Relaxed structures from a DFT study of these cases, among others:
- a top Zn atom (originally bonded to 5 F) carrying 2 acac (the surface has 2 F fewer) on ZnF2(110)
- the reaction Zn* + 2 F* + 2 Hacac(g) → Zn vacancy + Zn(acac)2(g) + 2 HF(g) at a top Zn atom (originally bonded to 5 F) on ZnF2(110)
- the reaction Zn* + 2 F* → Zn vacancy + ZnF2(g) at a top Zn atom (originally bonded to 5 F) on ZnF2(110)
- the reaction Zn(acac)2* → Zn vacancy + Zn(acac)2(g) at a top Zn atom (originally bonded to 5 F) on ZnF2(110)
- a top Zn atom (originally bonded to 5 F) carrying 1 acac (the surface has 1 F fewer) on ZnF2(110)
- the reaction Zn(acac)* + F* + Hacac(g) → Zn(acac)2* + HF(g) at a top Zn atom (originally bonded to 5 F) on ZnF2(110)
- the vacancy left by removing a top Zn atom (originally bonded to 5 F) and 2 F on ZnF2(110)
- the reaction Zn* + 2 F* + 2 Sn(acac)2(g) → Zn vacancy + Zn(acac)2(g) + 2 SnF(acac)(g) at a top Zn atom (originally bonded to 5 F) on ZnF2(110)

They can include metastable forms and reference structures, such as a clean host or a free molecule. Learned potentials proposed many of the starting structures, and made any amorphous part.

A slab (C10F94H14O4Zn48), relaxed in r2SCAN+rVV10 with the first 40 atoms held:
170
Lattice="13.2354 0 0 6.6177 12.4841 0 0 0 30" pbc="T T F"
F 0.038 0 6
F 6.654 0 6
F 6.655 3.121 6
F 13.273 3.121 6
F 6.655 6.242 6
F 13.272 6.242 6
F 6.656 9.364 6
F 13.272 9.363 6
F 4.474 1.561 6.997
F 11.092 1.561 6.997
F 4.474 4.682 6.997
F 11.091 4.682 6.997
F 4.474 7.803 6.997
F 11.091 7.803 6.997
F 11.091 10.924 6.997
F 17.709 10.924 6.997
Zn 6.56 1.561 7.133
Zn 13.178 1.561 7.133
Zn 6.56 4.682 7.133
Zn 13.178 4.682 7.133
Zn 6.56 7.803 7.133
Zn 13.178 7.803 7.133
Zn 6.56 10.924 7.133
Zn 13.178 10.924 7.133
F 2.024 1.561 7.246
F 8.642 1.561 7.245
F 8.642 4.682 7.246
F 15.259 4.682 7.246
F 8.642 7.803 7.246
F 15.259 7.803 7.245
F 8.642 10.924 7.246
F 15.259 10.924 7.246
Zn 3.267 0 7.312
Zn 9.885 0 7.311
Zn 3.267 3.121 7.311
Zn 9.884 3.121 7.311
Zn 9.884 6.242 7.312
Zn 16.502 6.242 7.311
Zn 9.884 9.363 7.312
Zn 16.502 9.363 7.311
F 6.454 3.149 8.541
F 13.071 3.128 8.545
F 13.076 6.245 8.547
F 6.449 9.342 8.535
F 13.069 9.357 8.549
F 19.693 12.48 8.543
F 6.465 6.243 8.56
F 13.081 12.481 8.551
F 10.03 0.035 9.257
F 3.444 3.132 9.257
F 9.976 3.176 9.295
F 3.459 6.244 9.263
F 9.962 6.231 9.314
F 9.981 9.327 9.302
F 16.682 9.358 9.259
F 10.02 12.434 9.26
F 7.933 1.545 10.401
F 1.328 1.578 10.382
F 14.58 4.686 10.391
F 14.58 7.803 10.39
F 7.942 10.941 10.402
F 14.561 10.906 10.398
Zn 13.239 0.024 10.534
Zn 3.307 1.543 10.512
Zn 6.615 3.085 10.493
Zn 13.23 3.136 10.535
Zn 3.319 4.678 10.548
Zn 6.617 6.245 10.538
Zn 13.244 6.244 10.532
F 7.905 7.79 10.532
Zn 16.556 7.807 10.546
Zn 6.623 9.396 10.484
Zn 13.238 9.354 10.542
Zn 16.546 10.938 10.524
F 5.29 1.529 10.601
Zn 9.923 1.603 10.595
F 7.905 4.694 10.583
Zn 9.922 10.878 10.638
F 18.536 10.942 10.629
Zn 13.237 12.462 10.558
F 11.92 1.579 10.654
F 5.319 4.703 10.733
Zn 9.927 4.694 10.717
F 11.922 4.698 10.672
F 5.32 7.798 10.737
Zn 9.931 7.791 10.656
F 11.924 7.798 10.683
F 11.908 10.897 10.673
F 3.194 0.035 11.819
F 3.283 3.122 11.843
F 16.477 6.243 11.843
F 16.497 9.358 11.844
F 16.427 12.46 11.807
F 9.816 3.092 11.935
F 9.786 6.287 11.973
F 9.749 9.335 11.974
F 0.159 0.039 12.532
F 6.651 2.96 12.473
F 13.511 3.122 12.507
F 13.514 6.255 12.508
F 13.474 9.351 12.528
F 6.776 9.503 12.468
F 13.395 12.455 12.555
F 6.686 6.282 12.732
F 11.324 4.625 13.557
F 11.247 10.987 13.643
F 11.261 1.478 13.734
Zn 6.72 4.513 13.674
F 11.227 7.812 13.702
Zn 6.714 8.008 13.703
Zn 3.372 0.003 13.773
Zn 9.945 0.01 13.76
Zn 3.396 3.12 13.79
Zn 3.338 6.249 13.781
Zn 16.617 9.377 13.793
F 17.834 10.943 13.831
F 4.624 1.578 13.938
Zn 13.298 1.587 13.923
F 4.687 4.747 13.948
F 8.667 4.702 13.851
Zn 13.308 4.671 13.907
F 4.671 7.755 13.928
Zn 13.285 7.804 13.898
Zn 6.7 1.494 14.032
F 8.71 1.504 13.982
Zn 10.025 3.127 14.013
Zn 10.109 6.178 14.005
Zn 9.988 9.363 14.012
Zn 13.268 10.901 13.969
Zn 6.669 11.042 13.978
F 8.693 11.012 13.986
F 2.167 1.57 14.096
F 15.446 4.665 14.116
F 15.436 7.827 14.128
F 15.381 10.908 14.131
O 8.576 7.793 14.604
F 13.298 6.24 15.044
F 6.417 9.411 15.025
F 13.273 3.129 15.08
F 6.621 3.18 15.053
F 13.192 9.325 15.092
F 13.215 0.073 15.162
F 13.179 12.432 15.165
H 6.396 6.583 15.561
O 10.122 3.01 15.916
H 7.803 5.549 15.938
O 10.281 5.867 15.891
C 8.258 7.624 15.895
O 10.259 9.84 15.887
C 7.31 6.498 16.168
H 11.935 7.656 16.71
H 12.001 1.309 16.778
C 10.978 3.167 16.843
C 11.148 5.663 16.805
C 8.71 8.381 16.938
C 9.644 9.449 16.906
H 6.993 6.477 17.208
C 11.474 4.398 17.295
C 11.773 6.87 17.447
C 11.451 1.908 17.51
H 10.582 1.324 17.822
H 12.717 6.627 17.932
H 8.31 8.128 17.91
H 12.206 4.361 18.09
H 11.086 7.253 18.209
C 9.92 10.193 18.178
H 10.942 10.569 18.165
H 9.245 11.053 18.219
H 12.094 2.097 18.367
H 9.742 9.584 19.062

A slab (C10F94H14O4Zn48), relaxed in r2SCAN+rVV10 with the first 40 atoms held:
170
Lattice="13.2354 0 0 6.6177 12.4841 0 0 0 30" pbc="T T F"
F 0.038 0 6
F 6.654 0 6
F 6.655 3.121 6
F 13.273 3.121 6
F 6.655 6.242 6
F 13.272 6.242 6
F 6.656 9.364 6
F 13.272 9.363 6
F 4.474 1.561 6.997
F 11.092 1.561 6.997
F 4.474 4.682 6.997
F 11.091 4.682 6.997
F 4.474 7.803 6.997
F 11.091 7.803 6.997
F 11.091 10.924 6.997
F 17.709 10.924 6.997
Zn 6.56 1.561 7.133
Zn 13.178 1.561 7.133
Zn 6.56 4.682 7.133
Zn 13.178 4.682 7.133
Zn 6.56 7.803 7.133
Zn 13.178 7.803 7.133
Zn 6.56 10.924 7.133
Zn 13.178 10.924 7.133
F 2.024 1.561 7.246
F 8.642 1.561 7.245
F 8.642 4.682 7.246
F 15.259 4.682 7.246
F 8.642 7.803 7.246
F 15.259 7.803 7.245
F 8.642 10.924 7.246
F 15.259 10.924 7.246
Zn 3.267 0 7.312
Zn 9.885 0 7.311
Zn 3.267 3.121 7.311
Zn 9.884 3.121 7.311
Zn 9.884 6.242 7.312
Zn 16.502 6.242 7.311
Zn 9.884 9.363 7.312
Zn 16.502 9.363 7.311
F 6.453 3.149 8.54
F 13.072 3.128 8.545
F 13.075 6.245 8.547
F 6.449 9.342 8.536
F 13.068 9.356 8.549
F 19.694 12.48 8.544
F 6.465 6.243 8.561
F 13.081 12.48 8.551
F 10.031 0.035 9.257
F 3.445 3.132 9.257
F 9.976 3.175 9.294
F 3.459 6.244 9.263
F 9.963 6.231 9.314
F 9.981 9.327 9.302
F 16.682 9.358 9.259
F 10.02 12.434 9.26
F 7.933 1.545 10.401
F 1.329 1.578 10.382
F 14.581 4.687 10.392
F 14.581 7.804 10.39
F 7.942 10.94 10.404
F 14.561 10.905 10.399
Zn 13.24 0.023 10.535
Zn 3.307 1.543 10.511
Zn 6.616 3.085 10.492
Zn 13.23 3.136 10.533
Zn 3.32 4.678 10.548
Zn 6.617 6.245 10.54
Zn 13.245 6.245 10.531
F 7.906 7.791 10.534
Zn 16.555 7.807 10.546
Zn 6.623 9.396 10.484
Zn 13.238 9.354 10.542
Zn 16.546 10.938 10.524
F 5.29 1.529 10.601
Zn 9.924 1.604 10.599
F 7.904 4.695 10.584
Zn 9.922 10.878 10.638
F 18.537 10.941 10.632
Zn 13.237 12.462 10.559
F 11.921 1.579 10.654
F 5.319 4.703 10.734
Zn 9.927 4.694 10.718
F 11.924 4.699 10.671
F 5.32 7.798 10.739
Zn 9.931 7.791 10.654
F 11.925 7.799 10.686
F 11.908 10.896 10.675
F 3.195 0.035 11.819
F 3.283 3.123 11.843
F 16.477 6.244 11.842
F 16.495 9.357 11.845
F 16.426 12.458 11.806
F 9.817 3.094 11.931
F 9.788 6.289 11.973
F 9.751 9.335 11.976
F 0.161 0.037 12.531
F 6.646 2.959 12.472
F 13.515 3.123 12.507
F 13.515 6.258 12.507
F 13.471 9.351 12.529
F 6.776 9.502 12.47
F 13.392 12.453 12.555
F 6.686 6.283 12.732
F 11.323 4.622 13.551
F 11.262 1.482 13.717
Zn 6.72 4.511 13.671
F 11.225 7.812 13.717
Zn 6.714 8.007 13.705
F 11.246 10.99 13.651
Zn 3.37 0.006 13.772
Zn 9.948 0.014 13.76
Zn 3.394 3.121 13.79
F 8.667 4.697 13.843
Zn 3.339 6.25 13.779
Zn 16.615 9.38 13.793
F 17.835 10.943 13.833
F 4.622 1.58 13.942
Zn 13.295 1.588 13.921
F 4.687 4.747 13.947
Zn 13.308 4.67 13.901
F 4.671 7.757 13.927
Zn 13.285 7.804 13.897
Zn 6.7 1.494 14.03
F 8.708 1.507 13.97
Zn 10.024 3.13 14.024
Zn 10.108 6.177 14.003
Zn 9.985 9.368 14.013
Zn 13.268 10.902 13.97
Zn 6.668 11.042 13.981
F 8.693 11.014 13.99
F 2.165 1.571 14.095
F 15.446 4.668 14.116
F 15.435 7.828 14.131
F 15.381 10.912 14.132
O 8.577 7.785 14.606
F 13.291 6.237 15.041
F 6.426 9.409 15.029
F 13.269 3.131 15.079
F 6.624 3.181 15.053
F 13.196 9.325 15.093
F 13.208 0.075 15.161
F 13.18 12.434 15.165
H 6.39 6.592 15.569
O 10.123 2.941 15.922
H 7.788 5.535 15.922
O 10.265 5.795 15.879
C 8.266 7.606 15.896
O 10.266 9.822 15.89
C 7.308 6.488 16.166
H 11.878 7.619 16.686
H 12.032 1.286 16.83
C 11.135 5.609 16.794
C 10.964 3.115 16.86
C 8.741 8.343 16.946
C 9.686 9.4 16.918
H 7.001 6.459 17.209
C 11.455 4.351 17.304
C 11.767 6.822 17.419
C 11.434 1.863 17.541
H 10.566 1.256 17.806
H 12.74 6.589 17.848
H 8.357 8.072 17.919
H 12.183 4.322 18.103
H 9.768 11.131 18.135
H 11.117 7.18 18.225
C 10.053 10.078 18.202
H 11.138 10.051 18.31
H 12.033 2.061 18.428
H 9.578 9.63 19.072

A slab (C10F94H14O4Zn48), relaxed in r2SCAN+rVV10 with the first 40 atoms held:
170
Lattice="13.2354 0 0 6.6177 12.4841 0 0 0 30" pbc="T T F"
F 0.038 0 6
F 6.654 0 6
F 6.655 3.121 6
F 13.273 3.121 6
F 6.655 6.242 6
F 13.272 6.242 6
F 6.656 9.364 6
F 13.272 9.363 6
F 4.474 1.561 6.997
F 11.092 1.561 6.997
F 4.474 4.682 6.997
F 11.091 4.682 6.997
F 4.474 7.803 6.997
F 11.091 7.803 6.997
F 11.091 10.924 6.997
F 17.709 10.924 6.997
Zn 6.56 1.561 7.133
Zn 13.178 1.561 7.133
Zn 6.56 4.682 7.133
Zn 13.178 4.682 7.133
Zn 6.56 7.803 7.133
Zn 13.178 7.803 7.133
Zn 6.56 10.924 7.133
Zn 13.178 10.924 7.133
F 2.024 1.561 7.246
F 8.642 1.561 7.245
F 8.642 4.682 7.246
F 15.259 4.682 7.246
F 8.642 7.803 7.246
F 15.259 7.803 7.245
F 8.642 10.924 7.246
F 15.259 10.924 7.246
Zn 3.267 0 7.312
Zn 9.885 0 7.311
Zn 3.267 3.121 7.311
Zn 9.884 3.121 7.311
Zn 9.884 6.242 7.312
Zn 16.502 6.242 7.311
Zn 9.884 9.363 7.312
Zn 16.502 9.363 7.311
F 6.449 3.119 8.549
F 13.072 3.123 8.547
F 6.449 6.241 8.549
F 13.078 6.242 8.541
F 13.08 9.367 8.548
F 6.453 0.007 8.558
F 13.066 0.001 8.552
F 6.448 9.353 8.553
F 10.018 0.059 9.266
F 3.429 3.116 9.259
F 10.007 3.136 9.309
F 10.018 6.234 9.307
F 3.419 6.252 9.262
F 10.026 9.307 9.271
F 16.663 9.364 9.255
F 10.054 12.476 9.256
F 1.33 1.548 10.398
F 7.936 4.677 10.425
F 14.573 4.674 10.381
F 14.568 7.821 10.417
F 7.934 10.93 10.379
F 14.548 10.924 10.405
Zn 3.312 1.55 10.54
F 7.933 1.565 10.487
Zn 6.622 3.127 10.527
Zn 13.241 3.115 10.53
Zn 3.315 4.682 10.54
Zn 6.639 6.241 10.529
Zn 13.246 6.239 10.511
F 7.943 7.798 10.451
Zn 6.634 9.365 10.539
Zn 13.241 9.367 10.545
Zn 9.922 10.898 10.51
Zn 16.549 10.948 10.497
Zn 13.232 12.48 10.547
Zn 13.23 -0.001 10.553
Zn 16.558 7.81 10.551
F 5.3 1.565 10.685
Zn 9.924 1.613 10.671
F 11.92 1.567 10.684
F 5.295 4.696 10.678
Zn 9.932 4.698 10.671
F 11.935 4.681 10.697
F 5.308 7.796 10.7
Zn 9.937 7.753 10.679
F 11.934 7.806 10.657
F 11.914 10.902 10.683
F 18.54 10.92 10.673
F 3.213 3.113 11.834
F 16.428 6.243 11.842
F 9.739 9.411 11.835
F 16.439 9.382 11.82
F 16.422 12.428 11.818
F 9.835 12.474 11.83
F 9.792 3.183 11.991
F 9.763 6.21 12.004
F 13.53 3.097 12.514
F 6.73 3.178 12.534
F 6.832 6.21 12.54
F 13.523 6.236 12.482
F 6.77 9.372 12.547
F 13.498 9.42 12.583
F 6.876 12.435 12.551
F 13.308 12.448 12.556
F 11.315 7.882 13.324
F 11.305 1.493 13.486
F 11.306 4.711 13.679
Zn 10.001 0.04 13.781
F 8.685 1.496 13.767
Zn 3.327 3.102 13.774
F 4.555 4.677 13.836
Zn 16.544 6.264 13.785
F 4.587 7.804 13.81
Zn 13.274 7.794 13.833
Zn 10.044 9.349 13.781
Zn 16.618 9.392 13.751
Zn 9.949 12.476 13.77
Zn 13.272 1.533 13.943
F 4.599 1.559 13.891
Zn 6.688 1.565 13.916
Zn 13.327 4.642 13.857
Zn 6.595 4.686 13.886
Zn 6.708 7.814 13.901
F 11.238 10.949 13.87
F 17.847 10.94 13.878
Zn 10.088 3.11 14.023
Zn 6.706 10.915 13.99
Zn 13.316 10.948 13.98
F 2.138 1.548 14.146
F 15.388 4.67 14.15
Zn 10.175 6.32 14.101
F 8.793 7.851 14.092
F 15.375 7.862 14.152
F 8.792 10.906 14.167
F 15.394 10.928 14.188
O 9.087 4.748 14.965
F 6.431 6.237 15.019
F 13.352 6.229 14.998
F 6.627 0.032 15.146
F 13.126 3.119 15.063
F 6.641 3.155 15.064
F 6.575 9.331 15.11
F 19.806 12.479 15.126
O 13 9.32 15.168
O 10.198 2.127 15.726
O 10.926 7.301 15.742
H 8.449 6.87 16.25
C 8.845 4.745 16.259
C 13.125 9.188 16.467
H 11.512 4.982 16.674
C 11.744 7.109 16.679
H 14.981 10.204 16.71
C 9.59 2.405 16.798
C 8.359 6.008 16.901
H 13.564 11.203 16.949
C 9 3.649 17.088
C 13.978 10.211 17.145
H 7.304 5.894 17.155
C 12.584 8.146 17.183
C 11.821 5.773 17.355
H 8.762 0.597 17.481
H 12.834 5.571 17.697
H 10.48 0.777 17.839
C 9.527 1.306 17.814
H 8.91 6.185 17.825
H 8.646 3.785 18.101
H 11.157 5.76 18.224
H 12.952 8.015 18.193
H 14.044 10.043 18.217
H 9.259 1.66 18.806

A slab (C10F94H14O4Zn48), relaxed in r2SCAN+rVV10 with the first 40 atoms held:
170
Lattice="13.2354 0 0 6.6177 12.4841 0 0 0 30" pbc="T T F"
F 0.038 0 6
F 6.654 0 6
F 6.655 3.121 6
F 13.273 3.121 6
F 6.655 6.242 6
F 13.272 6.242 6
F 6.656 9.364 6
F 13.272 9.363 6
F 4.474 1.561 6.997
F 11.092 1.561 6.997
F 4.474 4.682 6.997
F 11.091 4.682 6.997
F 4.474 7.803 6.997
F 11.091 7.803 6.997
F 11.091 10.924 6.997
F 17.709 10.924 6.997
Zn 6.56 1.561 7.133
Zn 13.178 1.561 7.133
Zn 6.56 4.682 7.133
Zn 13.178 4.682 7.133
Zn 6.56 7.803 7.133
Zn 13.178 7.803 7.133
Zn 6.56 10.924 7.133
Zn 13.178 10.924 7.133
F 2.024 1.561 7.246
F 8.642 1.561 7.245
F 8.642 4.682 7.246
F 15.259 4.682 7.246
F 8.642 7.803 7.246
F 15.259 7.803 7.245
F 8.642 10.924 7.246
F 15.259 10.924 7.246
Zn 3.267 0 7.312
Zn 9.885 0 7.311
Zn 3.267 3.121 7.311
Zn 9.884 3.121 7.311
Zn 9.884 6.242 7.312
Zn 16.502 6.242 7.311
Zn 9.884 9.363 7.312
Zn 16.502 9.363 7.311
F 13.069 3.126 8.548
F 13.077 6.235 8.546
F 6.451 9.36 8.548
F 6.47 0.006 8.557
F 6.451 3.128 8.556
F 6.448 6.235 8.552
F 13.103 9.359 8.551
F 19.678 12.481 8.552
F 10.021 0.01 9.263
F 3.423 3.116 9.26
F 10.005 3.17 9.278
F 3.403 6.231 9.264
F 10.02 6.246 9.301
F 10.007 9.358 9.285
F 16.64 9.365 9.261
F 10.023 12.45 9.265
F 1.305 1.556 10.414
F 7.941 1.569 10.416
F 14.557 4.663 10.419
F 7.936 7.785 10.419
F 14.561 7.803 10.432
F 14.563 10.923 10.446
Zn 13.216 0.006 10.546
Zn 3.308 1.543 10.527
Zn 9.917 1.59 10.535
Zn 6.62 3.122 10.546
Zn 13.23 3.114 10.542
F 7.935 4.682 10.453
Zn 6.626 6.242 10.542
Zn 13.235 6.232 10.519
Zn 16.545 7.8 10.544
Zn 6.634 9.353 10.524
F 7.916 10.938 10.465
Zn 16.548 10.936 10.543
Zn 6.615 0 10.556
F 11.894 1.581 10.641
Zn 3.312 4.673 10.555
Zn 9.919 4.721 10.642
Zn 9.938 7.775 10.645
Zn 13.24 9.362 10.551
Zn 9.92 10.912 10.641
F 11.933 10.91 10.641
F 5.313 1.567 10.687
F 5.301 4.688 10.706
F 11.911 4.674 10.702
F 5.29 7.783 10.663
F 11.936 7.802 10.65
F 18.528 10.91 10.668
F 9.84 0.017 11.848
F 3.228 0.07 11.839
F 3.21 3.109 11.829
F 16.415 6.24 11.846
F 16.456 9.372 11.836
F 9.818 3.111 11.885
F 9.725 9.321 11.86
F 9.783 6.221 12.009
F 13.425 6.184 12.504
F 6.672 9.274 12.526
F 6.906 0.041 12.552
F 13.191 0.059 12.55
F 6.812 3.128 12.558
F 13.413 3.063 12.555
F 6.841 6.268 12.559
F 13.531 9.346 12.588
F 11.361 10.961 13.301
F 11.26 7.88 13.361
F 8.591 10.962 13.504
Zn 9.942 0.02 13.786
Zn 3.418 3.047 13.762
Zn 9.979 3.153 13.827
F 4.621 4.664 13.812
Zn 3.297 6.208 13.79
Zn 16.565 9.363 13.77
Zn 10.07 9.466 13.848
F 4.629 1.501 13.897
F 11.301 4.636 13.874
Zn 13.357 4.588 13.909
Zn 6.712 4.672 13.932
Zn 13.23 7.722 13.862
F 4.538 7.769 13.855
Zn 6.606 7.803 13.918
Zn 6.642 10.913 13.88
Zn 13.264 10.896 13.92
F 17.79 10.94 13.883
Zn 9.985 12.367 13.858
Zn 6.686 1.545 13.969
Zn 13.319 1.514 14.006
F 11.207 1.565 13.984
F 2.176 1.51 14.141
F 15.436 4.586 14.102
Zn 10.165 6.328 14.068
F 15.349 7.836 14.132
F 8.759 1.574 14.169
F 8.826 4.74 14.237
F 15.345 10.913 14.189
O 8.939 8.059 14.793
F 13.538 6.165 15.018
F 6.611 3.123 15.112
F 6.466 6.248 15.056
F 6.457 9.36 15.069
F 6.696 12.411 15.142
F 13.151 12.432 15.109
F 13.255 3.08 15.153
O 12.906 9.244 15.177
O 10.119 10.81 15.417
O 11.123 6.957 15.741
C 8.828 8.161 16.103
H 8.547 6.035 16.299
C 13.05 9.104 16.469
C 9.467 10.587 16.491
H 14.774 10.33 16.711
C 11.844 6.901 16.767
C 8.391 6.95 16.863
C 9.002 9.316 16.856
H 8.386 12.325 16.915
H 12.463 4.913 17.024
H 13.26 11.152 16.977
H 7.322 7.019 17.068
C 12.624 8.008 17.203
C 13.783 10.209 17.157
C 9.212 11.764 17.37
H 10.088 12.414 17.393
H 10.842 5.227 17.637
C 11.85 5.638 17.571
H 8.923 6.905 17.813
H 8.679 9.223 17.885
H 12.981 7.965 18.224
H 13.882 10.036 18.226
H 8.917 11.482 18.378
H 12.272 5.768 18.565
